Relaxed structures from a DFT study of the bcc Mo(110) / 6 atomic planes of Ta-terminated anti-CdI2-type Ta2N(0001) / bcc Mo(110) junction

They can include metastable forms and reference structures, such as a clean host or a free molecule. Learned potentials proposed many of the starting structures, and made any amorphous part.

The stack (Mo90N16Ta32), relaxed in r2SCAN under constraints:
138
Lattice="5.258 0 0 -0.3167 12.1594 0 0 0 43" pbc="T T F"
Mo 1.443 0.676 6.5
Mo 4.329 2.027 6.5
Mo 1.957 3.378 6.5
Mo 4.843 4.729 6.5
Mo 2.471 6.08 6.5
Mo 0.099 7.431 6.5
Mo 2.985 8.782 6.5
Mo 0.612 10.133 6.5
Mo 3.498 11.484 6.5
Mo 0 0 8.718
Mo 2.886 1.351 8.718
Mo 0.514 2.702 8.718
Mo 3.4 4.053 8.718
Mo 1.028 5.404 8.718
Mo 3.914 6.755 8.718
Mo 1.542 8.106 8.718
Mo 4.427 9.457 8.718
Mo 2.055 10.808 8.718
Mo 1.44 0.672 10.933
Mo 4.331 2.032 10.934
Mo 1.962 3.386 10.934
Mo 4.852 4.735 10.94
Mo 2.477 6.081 10.945
Mo 0.097 7.429 10.946
Mo 2.975 8.778 10.945
Mo 0.601 10.125 10.937
Mo 3.49 11.475 10.931
Mo 2.89 1.353 13.115
Mo 0.528 2.708 13.138
Mo 2.035 10.799 13.145
Mo 4.932 12.158 13.128
Mo 3.417 4.069 13.157
Mo 1.042 5.424 13.167
Mo 3.918 6.766 13.178
Mo 1.534 8.104 13.176
Mo 4.41 9.445 13.159
Mo 1.402 0.659 15.344
Mo 4.378 2.025 15.344
Mo 2.062 3.389 15.329
Mo 3.395 11.467 15.316
Mo 4.953 4.735 15.366
Mo 2.537 6.081 15.405
Mo 0.088 7.44 15.419
Mo 2.898 8.801 15.406
Mo 0.49 10.139 15.357
Ta 4.29 0.563 17.719
Ta 1.493 2.106 17.712
Ta 4.004 3.656 17.695
Ta 1.347 5.185 17.696
Ta 4.01 6.686 17.709
Ta 1.442 8.17 17.716
Ta 4.113 9.668 17.714
Ta 1.461 11.179 17.714
N 0.753 0.519 19.045
N 3.284 2.052 18.997
N 0.561 3.601 18.982
N 3.16 5.135 19.008
N 0.533 6.66 19.047
N 3.172 8.175 19.071
N 0.54 9.678 19.076
N 3.133 11.171 19.07
Ta 2.481 0.541 20.305
Ta 5.039 2.055 20.289
Ta 2.349 3.567 20.281
Ta 4.946 5.086 20.298
Ta 2.304 6.609 20.321
Ta 4.921 8.136 20.336
Ta 2.265 9.661 20.338
Ta 4.851 11.183 20.324
Ta 4.215 0.503 22.669
Ta 1.543 2.026 22.655
Ta 4.145 3.55 22.657
Ta 1.504 5.078 22.671
Ta 4.12 6.6 22.694
Ta 1.46 8.119 22.712
Ta 4.029 9.632 22.704
Ta 1.328 11.145 22.688
N 0.676 0.516 23.923
N 3.268 2.009 23.917
N 0.636 3.511 23.921
N 3.275 5.026 23.945
N 3.056 11.168 23.948
N 0.648 6.552 23.984
N 3.248 8.085 24.011
N 0.526 9.633 23.996
Ta 2.349 0.507 25.279
Ta 4.953 2.018 25.279
Ta 2.365 3.517 25.276
Ta 5.054 5.001 25.283
Ta 2.461 6.501 25.297
Ta -0.195 8.03 25.298
Ta 2.319 9.58 25.28
Ta 4.779 11.123 25.274
Mo 3.312 1.552 27.637
Mo 0.906 2.889 27.587
Mo 3.716 4.249 27.573
Mo 1.267 5.609 27.587
Mo 4.107 6.955 27.626
Mo 2.399 11.031 27.648
Mo 0.406 0.223 27.677
Mo 1.74 8.301 27.663
Mo 4.68 9.665 27.65
Mo 1.767 0.891 29.848
Mo 4.65 2.245 29.835
Mo 2.269 3.586 29.817
Mo -0.115 4.924 29.815
Mo 2.76 6.266 29.826
Mo 0.385 7.62 29.836
Mo 3.274 8.982 29.854
Mo 0.912 10.337 29.878
Mo 3.811 11.691 29.866
Mo 0.827 2.912 32.048
Mo 3.705 4.261 32.048
Mo 1.325 5.609 32.049
Mo 0.312 0.216 32.063
Mo 3.202 1.565 32.057
Mo 4.208 6.956 32.053
Mo 1.84 8.304 32.06
Mo 4.729 9.658 32.06
Mo 2.362 11.018 32.061
Mo 1.747 0.882 34.277
Mo 4.632 2.233 34.277
Mo 2.26 3.584 34.277
Mo -0.112 4.935 34.277
Mo 2.774 6.286 34.277
Mo 0.402 7.637 34.277
Mo 3.288 8.988 34.277
Mo 0.916 10.339 34.277
Mo 3.802 11.69 34.277
Mo 0.304 0.206 36.494
Mo 3.19 1.557 36.494
Mo 0.817 2.908 36.494
Mo 3.703 4.259 36.494
Mo 1.331 5.611 36.494
Mo 4.217 6.962 36.494
Mo 1.845 8.313 36.494
Mo 4.731 9.664 36.494
Mo 2.359 11.015 36.494

The stack (Mo90N16Ta32), relaxed in r2SCAN under constraints:
138
Lattice="5.258 0 0 -0.3167 12.1594 0 0 0 43" pbc="T T F"
Mo 1.443 0.676 6.5
Mo 4.329 2.027 6.5
Mo 1.957 3.378 6.5
Mo 4.843 4.729 6.5
Mo 2.471 6.08 6.5
Mo 0.099 7.431 6.5
Mo 2.985 8.782 6.5
Mo 0.612 10.133 6.5
Mo 3.498 11.484 6.5
Mo 0 0 8.718
Mo 2.886 1.351 8.718
Mo 0.514 2.702 8.718
Mo 3.4 4.053 8.718
Mo 1.028 5.404 8.718
Mo 3.914 6.755 8.718
Mo 1.542 8.106 8.718
Mo 4.427 9.457 8.718
Mo 2.055 10.808 8.718
Mo 1.445 0.68 10.933
Mo 4.337 2.035 10.931
Mo 1.969 3.384 10.939
Mo 4.851 4.731 10.946
Mo 2.471 6.08 10.945
Mo 0.092 7.429 10.944
Mo 2.975 8.776 10.939
Mo 0.606 10.125 10.933
Mo 3.496 11.481 10.934
Mo 5.254 -0.001 13.117
Mo 2.897 1.353 13.133
Mo 0.534 2.711 13.149
Mo 2.041 10.805 13.136
Mo 3.417 4.062 13.162
Mo 1.034 5.403 13.177
Mo 3.907 6.744 13.174
Mo 1.525 8.089 13.162
Mo 4.409 9.445 13.155
Mo 1.491 0.692 15.345
Mo 4.435 2.038 15.324
Mo 0.507 10.125 15.332
Mo 2.076 3.368 15.367
Mo 4.922 4.71 15.405
Mo 2.473 6.072 15.412
Mo 0.028 7.429 15.395
Mo 2.873 8.776 15.359
Mo 3.453 11.49 15.352
Ta 3.792 0.809 17.732
Ta 1.057 2.351 17.716
Ta 3.686 3.859 17.711
Ta 1.112 5.353 17.707
Ta 3.804 6.839 17.695
Ta 1.205 8.345 17.685
Ta 3.792 9.878 17.698
Ta 1.026 11.427 17.722
N 2.025 6.876 19.032
N 4.647 8.399 18.994
N 1.97 9.934 18.973
N 4.487 11.487 19.005
N 2.074 0.855 19.063
N 4.653 2.352 19.081
N 2.005 3.847 19.074
N 4.642 5.356 19.06
Ta 0.35 0.822 20.333
Ta 2.933 2.343 20.338
Ta 0.276 3.868 20.331
Ta 2.89 5.396 20.313
Ta 0.252 6.926 20.295
Ta 2.863 8.452 20.281
Ta 0.187 9.967 20.281
Ta 2.735 11.471 20.309
Ta 3.82 0.852 22.713
Ta 1.17 2.377 22.699
Ta 3.79 3.906 22.681
Ta 1.147 5.435 22.663
Ta 3.75 6.96 22.653
Ta 1.079 8.483 22.656
Ta 3.639 9.994 22.678
Ta 0.926 11.498 22.708
N 2.034 3.948 23.934
N 4.674 5.459 23.918
N 2.03 6.956 23.911
N 4.614 8.451 23.924
N 2.034 0.904 24.001
N 4.653 2.428 23.965
N 1.891 9.973 23.977
N 4.405 11.524 24.018
Ta 0.217 0.958 25.306
Ta 2.867 2.468 25.298
Ta 0.3 3.956 25.286
Ta 2.987 5.447 25.28
Ta 0.369 6.953 25.277
Ta 2.907 8.492 25.26
Ta 0.104 10.033 25.269
Ta 2.583 11.582 25.289
Mo 3.773 0.551 27.638
Mo 1.366 1.898 27.6
Mo 4.181 3.253 27.581
Mo 1.731 4.616 27.585
Mo 4.569 5.962 27.618
Mo 2.861 9.994 27.635
Mo 2.204 7.291 27.665
Mo -0.117 8.635 27.653
Mo 0.557 11.361 27.661
Mo 5.119 1.238 29.831
Mo 2.738 2.584 29.819
Mo 0.353 3.926 29.815
Mo 3.228 5.266 29.828
Mo 0.851 6.615 29.842
Mo 1.918 12.04 29.839
Mo 3.745 7.973 29.856
Mo 1.387 9.328 29.875
Mo 4.285 10.681 29.861
Mo 1.294 1.899 32.049
Mo 4.173 3.247 32.048
Mo 1.793 4.596 32.047
Mo 3.668 0.551 32.054
Mo 4.674 5.944 32.052
Mo 2.305 7.292 32.061
Mo -0.061 8.646 32.06
Mo 2.83 10.005 32.058
Mo 0.462 11.361 32.059
Mo 5.102 1.221 34.275
Mo 2.73 2.572 34.275
Mo 0.358 3.923 34.275
Mo 3.244 5.274 34.275
Mo 0.871 6.625 34.275
Mo 3.757 7.976 34.275
Mo 1.385 9.327 34.275
Mo 4.271 10.678 34.275
Mo 1.899 12.029 34.275
Mo 3.659 0.545 36.493
Mo 1.287 1.896 36.493
Mo 4.173 3.247 36.493
Mo 1.801 4.598 36.493
Mo 4.686 5.949 36.493
Mo 2.314 7.301 36.493
Mo -0.058 8.652 36.493
Mo 2.828 10.003 36.493
Mo 0.456 11.354 36.493

The stack (Mo90N16Ta32), relaxed in r2SCAN under constraints:
138
Lattice="5.258 0 0 -0.3167 12.1594 0 0 0 43" pbc="T T F"
Mo 1.443 0.676 6.5
Mo 4.329 2.027 6.5
Mo 1.957 3.378 6.5
Mo 4.843 4.729 6.5
Mo 2.471 6.08 6.5
Mo 0.099 7.431 6.5
Mo 2.985 8.782 6.5
Mo 0.612 10.133 6.5
Mo 3.498 11.484 6.5
Mo 0 0 8.718
Mo 2.886 1.351 8.718
Mo 0.514 2.702 8.718
Mo 3.4 4.053 8.718
Mo 1.028 5.404 8.718
Mo 3.914 6.755 8.718
Mo 1.542 8.106 8.718
Mo 4.427 9.457 8.718
Mo 2.055 10.808 8.718
Mo 1.435 0.673 10.946
Mo 4.317 2.021 10.941
Mo 1.948 3.368 10.932
Mo 4.84 4.722 10.933
Mo 2.473 6.081 10.935
Mo 0.104 7.438 10.934
Mo 2.993 8.787 10.939
Mo 0.62 10.135 10.944
Mo 3.499 11.483 10.945
Mo 3.388 4.05 13.136
Mo 1.03 5.404 13.117
Mo 3.927 6.758 13.132
Mo 5.253 0.002 13.178
Mo 2.87 1.343 13.165
Mo 0.494 2.692 13.151
Mo 1.56 8.117 13.154
Mo 4.445 9.474 13.162
Mo 2.064 10.82 13.173
Mo 1.847 3.368 15.328
Mo 4.784 4.711 15.339
Mo 0.198 7.437 15.331
Mo 1.373 0.692 15.408
Mo 4.212 2.038 15.374
Mo 2.503 6.07 15.356
Mo 3.098 8.787 15.354
Mo 0.691 10.133 15.392
Mo 3.507 11.489 15.411
Ta 5.199 0.033 17.706
Ta 2.628 1.525 17.711
Ta 0.011 3.031 17.714
Ta 2.548 4.569 17.731
Ta 5.002 6.11 17.722
Ta 2.224 7.659 17.702
Ta 4.8 9.195 17.685
Ta 2.192 10.705 17.693
N 1.532 6.051 19.014
N 4.046 7.601 18.973
N 1.359 9.141 18.99
N 3.978 10.664 19.027
N 1.676 0.026 19.058
N 4.315 1.537 19.074
N 1.672 3.033 19.081
N 4.255 4.528 19.067
Ta 0.788 1.512 20.329
Ta 3.392 3.037 20.339
Ta 0.72 4.56 20.336
Ta 3.28 6.071 20.313
Ta 0.567 7.575 20.284
Ta 3.145 9.088 20.279
Ta 0.495 10.613 20.293
Ta 3.115 12.143 20.311
Ta 2.532 1.473 22.68
Ta 5.152 3.003 22.698
Ta 2.504 4.529 22.712
Ta 5.085 6.044 22.711
Ta 2.374 7.547 22.682
Ta 4.931 9.058 22.658
Ta 2.257 10.579 22.653
Ta 4.859 12.104 22.661
N 4.286 1.432 23.932
N 1.397 9.091 23.928
N 3.977 10.587 23.911
N 1.331 12.082 23.917
N 1.667 2.952 23.961
N 4.289 4.476 23.999
N 1.609 6.012 24.019
N 4.125 7.565 23.985
Ta 0.757 1.428 25.285
Ta 3.449 2.915 25.297
Ta 0.847 4.422 25.307
Ta 3.431 5.956 25.293
Ta 0.662 7.505 25.27
Ta 3.112 9.046 25.261
Ta 0.381 10.587 25.276
Ta 3.014 12.094 25.28
Mo 4.571 0.78 27.586
Mo 2.122 2.142 27.58
Mo 4.936 3.499 27.597
Mo 2.525 4.846 27.634
Mo 3.109 7.561 27.638
Mo 0.829 8.922 27.648
Mo 1.411 11.597 27.623
Mo 0.161 6.195 27.66
Mo 3.771 10.267 27.667
Mo 3.068 0.132 29.829
Mo 0.686 1.473 29.815
Mo 3.559 2.814 29.818
Mo 1.177 4.159 29.829
Mo 4.061 5.515 29.837
Mo -0.13 10.941 29.842
Mo 1.694 6.875 29.857
Mo 4.59 8.229 29.875
Mo 2.232 9.583 29.858
Mo 4.503 0.801 32.046
Mo 2.123 2.151 32.047
Mo 5.002 3.499 32.047
Mo 2.628 4.846 32.052
Mo 0.259 6.196 32.058
Mo 3.149 7.551 32.057
Mo 0.781 8.91 32.058
Mo 3.673 10.265 32.06
Mo 1.304 11.613 32.052
Mo 3.052 0.124 34.274
Mo 0.68 1.475 34.274
Mo 3.566 2.826 34.274
Mo 1.194 4.177 34.274
Mo 4.08 5.528 34.274
Mo 1.708 6.879 34.274
Mo 4.594 8.23 34.274
Mo 2.222 9.581 34.274
Mo -0.15 10.932 34.274
Mo 4.495 0.799 36.492
Mo 2.123 2.15 36.492
Mo 5.009 3.501 36.492
Mo 2.637 4.852 36.492
Mo 0.265 6.203 36.492
Mo 3.151 7.554 36.492
Mo 0.779 8.905 36.492
Mo 3.665 10.256 36.492
Mo 1.292 11.607 36.492

One of the parted halves (Mo45N16Ta32), relaxed in r2SCAN with the first 18 atoms held:
93
Lattice="5.258 0 0 -0.3167 12.1594 0 0 0 43" pbc="T T F"
Mo 1.443 0.676 6.5
Mo 4.329 2.027 6.5
Mo 1.957 3.378 6.5
Mo 4.843 4.729 6.5
Mo 2.471 6.08 6.5
Mo 0.099 7.431 6.5
Mo 2.985 8.782 6.5
Mo 0.612 10.133 6.5
Mo 3.498 11.484 6.5
Mo 0 0 8.718
Mo 2.886 1.351 8.718
Mo 0.514 2.702 8.718
Mo 3.4 4.053 8.718
Mo 1.028 5.404 8.718
Mo 3.914 6.755 8.718
Mo 1.542 8.106 8.718
Mo 4.427 9.457 8.718
Mo 2.055 10.808 8.718
Mo 1.446 0.681 10.933
Mo 4.338 2.037 10.931
Mo 1.969 3.385 10.939
Mo 4.852 4.732 10.946
Mo 2.472 6.081 10.946
Mo 0.093 7.429 10.945
Mo 2.977 8.775 10.94
Mo 0.608 10.124 10.933
Mo 3.497 11.48 10.934
Mo 2.898 1.352 13.13
Mo 0.536 2.712 13.149
Mo 2.042 10.804 13.134
Mo 4.938 12.158 13.113
Mo 3.417 4.065 13.163
Mo 1.035 5.405 13.181
Mo 3.909 6.744 13.18
Mo 1.527 8.087 13.167
Mo 4.409 9.443 13.156
Mo 1.493 0.69 15.34
Mo 4.434 2.039 15.315
Mo 0.516 10.126 15.325
Mo 3.462 11.49 15.347
Mo 2.079 3.366 15.365
Mo 4.925 4.708 15.412
Mo 2.473 6.073 15.421
Mo 0.026 7.434 15.404
Mo 2.874 8.779 15.359
Ta 3.808 0.801 17.719
Ta 1.066 2.345 17.709
Ta 3.687 3.857 17.709
Ta 1.109 5.352 17.71
Ta 3.803 6.834 17.7
Ta 1.207 8.337 17.687
Ta 3.8 9.869 17.692
Ta 1.038 11.419 17.713
N 2.024 6.871 19.049
N 4.648 8.395 19.011
N 1.977 9.929 18.987
N 4.502 11.48 19.008
N 2.093 0.854 19.054
N 4.664 2.356 19.077
N 2.011 3.848 19.08
N 4.643 5.353 19.074
Ta 0.37 0.826 20.335
Ta 2.95 2.343 20.349
Ta 2.893 5.394 20.344
Ta 0.249 6.923 20.33
Ta 2.859 8.448 20.312
Ta 0.189 9.967 20.304
Ta 2.751 11.476 20.318
Ta 0.287 3.867 20.353
Ta 3.885 0.858 22.699
Ta 1.21 2.375 22.706
Ta 3.8 3.893 22.703
Ta 1.138 5.413 22.697
Ta 3.735 6.934 22.686
Ta 1.074 8.457 22.677
Ta 3.664 9.981 22.677
Ta 0.988 11.501 22.685
N 1.985 6.948 23.94
N 4.58 8.468 23.931
N 1.91 9.986 23.933
N 4.494 11.505 23.944
N 2.134 0.866 23.954
N 4.718 2.385 23.96
N 2.052 3.904 23.959
N 4.646 5.424 23.951
Ta 0.385 0.866 25.222
Ta 2.971 2.389 25.23
Ta 0.303 3.91 25.229
Ta 2.899 5.431 25.22
Ta 0.237 6.951 25.207
Ta 2.829 8.47 25.2
Ta 0.159 9.989 25.201
Ta 2.742 11.507 25.21

One of the parted halves (Mo45), relaxed in r2SCAN with the first 18 atoms held:
45
Lattice="5.258 0 0 -0.3167 12.1594 0 0 0 43" pbc="T T F"
Mo 5.102 1.221 34.275
Mo 2.73 2.572 34.275
Mo 0.358 3.923 34.275
Mo 3.244 5.274 34.275
Mo 0.871 6.625 34.275
Mo 3.757 7.976 34.275
Mo 1.385 9.327 34.275
Mo 4.271 10.678 34.275
Mo 1.899 12.029 34.275
Mo 3.659 0.545 36.493
Mo 1.287 1.896 36.493
Mo 4.173 3.247 36.493
Mo 1.801 4.598 36.493
Mo 4.686 5.949 36.493
Mo 2.314 7.301 36.493
Mo -0.058 8.652 36.493
Mo 2.828 10.003 36.493
Mo 0.456 11.354 36.493
Mo 3.658 0.545 27.718
Mo 1.286 1.896 27.718
Mo 4.172 3.247 27.718
Mo 1.8 4.599 27.718
Mo 4.685 5.951 27.718
Mo 2.314 7.301 27.718
Mo -0.059 8.652 27.718
Mo 2.828 10.002 27.719
Mo 0.456 11.354 27.718
Mo 5.102 1.221 29.823
Mo 2.73 2.572 29.823
Mo 0.358 3.923 29.822
Mo 3.244 5.274 29.823
Mo 0.871 6.625 29.823
Mo 3.757 7.976 29.823
Mo 1.385 9.327 29.822
Mo 4.271 10.679 29.822
Mo 1.899 12.03 29.823
Mo 3.658 0.545 32.055
Mo 1.286 1.896 32.055
Mo 4.172 3.247 32.055
Mo 1.8 4.598 32.055
Mo 4.686 5.949 32.055
Mo 2.314 7.301 32.055
Mo -0.058 8.652 32.055
Mo 2.828 10.003 32.055
Mo 0.456 11.354 32.055
